Relaxed crystal structures

Zn2In2O5 (Cm), relaxed in r2SCAN:
{"group": "Cm", "cell": {"a": 5.944, "b": 10.295, "c": 11.53, "beta": 99.9}, "sites": [["Zn", "2a", 0.9985, 0, 0.9955], ["Zn", "4b", 0.0001, 0.3335, 0.0017], ["Zn", "2a", 0.1574, 0, 0.4724], ["Zn", "4b", 0.1593, 0.3332, 0.4787], ["In", "2a", 0.412, 0, 0.2387], ["In", "4b", 0.4131, 0.3338, 0.2384], ["In", "2a", 0.5775, 0, 0.7375], ["In", "4b", 0.5798, 0.3333, 0.7375], ["O", "2a", 0.0877, 0, 0.2632], ["O", "4b", 0.0754, 0.3333, 0.2267], ["O", "2a", 0.2161, 0, 0.6453], ["O", "4b", 0.216, 0.3328, 0.65], ["O", "2a", 0.3415, 0, 0.0475], ["O", "4b", 0.3525, 0.3371, 0.0472], ["O", "2a", 0.4861, 0, 0.4302], ["O", "4b", 0.4718, 0.3288, 0.4301], ["O", "2a", 0.9429, 0, 0.8249], ["O", "4b", 0.9423, 0.334, 0.8292]]}
